Relaxed structures: C2/c Ta2O5(100) on Pbca HfO2(011)

2 cells of Ta2O5(100) on 1 of HfO2(011), with [010] along [100]; the film is strained by +4.1% and +2.1% in the plane and −2.0% along its normal. The learned potential PET-MAD placed the film on the substrate, for up to three pairs of terminations. DFT then relaxed up to 6 Å on each side of the interface, with the rest of the substrate held and the rest of the film rigid, and the same atoms of each slab alone.

The strained slab of C2/c Ta2O5(100) alone (60 O and 24 Ta atoms), relaxed in r2SCAN+rVV10:
84
Lattice="5.037 0 0 0 11.2489 0 0 0 30.24" pbc="T T F"
O 1.566 2.344 6.524
O 1.595 5.155 6.524
O 1.566 7.968 6.524
O 1.596 10.781 6.524
Ta 0.419 0.924 7.203
O 4.084 2.316 7.165
Ta 2.743 3.736 7.204
O 4.114 5.128 7.164
Ta 0.419 6.548 7.204
O 4.085 7.941 7.165
Ta 2.743 9.36 7.204
O 4.113 10.753 7.164
O 0.94 0.958 9.016
O 2.224 3.771 9.017
O 0.94 6.583 9.016
O 2.224 9.395 9.017
O 4.353 2.803 10.398
O 3.851 5.615 10.398
O 4.353 8.427 10.398
O 3.851 11.239 10.398
Ta 0.309 1.316 10.773
Ta 2.858 4.128 10.772
Ta 0.309 6.94 10.773
Ta 2.858 9.753 10.772
O 1.919 2.259 11.519
O 1.248 5.071 11.519
O 1.919 7.884 11.519
O 1.248 10.695 11.519
O 4.438 1.137 12.646
O 3.768 3.95 12.646
O 4.438 6.762 12.646
O 3.768 9.575 12.646
Ta 2.839 2.066 13.4
Ta 0.328 4.878 13.401
Ta 2.839 7.691 13.4
Ta 0.328 10.503 13.401
O 1.826 0.601 13.787
O 1.342 3.414 13.789
O 1.826 6.226 13.787
O 1.342 9.038 13.789
O 3.546 2.505 15.126
O 4.661 5.32 15.127
O 3.546 8.129 15.126
O 4.661 10.944 15.127
O 1.344 1.601 16.466
O 1.824 4.413 16.464
O 1.344 7.225 16.466
O 1.824 10.038 16.464
Ta 2.84 2.949 16.849
Ta 2.84 8.573 16.849
Ta 0.328 0.138 16.85
Ta 0.328 5.762 16.85
O 3.767 1.065 17.607
O 4.438 3.878 17.607
O 3.767 6.69 17.607
O 4.438 9.503 17.607
O 1.919 2.755 18.72
O 1.249 5.568 18.72
O 1.919 8.379 18.72
O 1.249 11.192 18.72
Ta 2.861 0.871 19.469
Ta 0.308 3.684 19.469
Ta 2.861 6.496 19.469
Ta 0.308 9.308 19.469
O 4.355 2.203 19.855
O 3.848 5.014 19.857
O 4.355 7.828 19.855
O 3.848 10.639 19.857
O 2.23 1.253 21.224
O 0.934 4.065 21.226
O 2.23 6.878 21.224
O 0.934 9.69 21.226
Ta 2.743 1.277 23.039
Ta 0.415 4.089 23.039
Ta 2.743 6.901 23.039
Ta 0.415 9.713 23.039
O 4.086 2.698 23.113
O 4.107 5.509 23.109
O 4.086 8.323 23.113
O 4.107 11.133 23.109
O 1.568 2.675 23.722
O 1.589 5.487 23.722
O 1.568 8.3 23.722
O 1.589 11.112 23.722
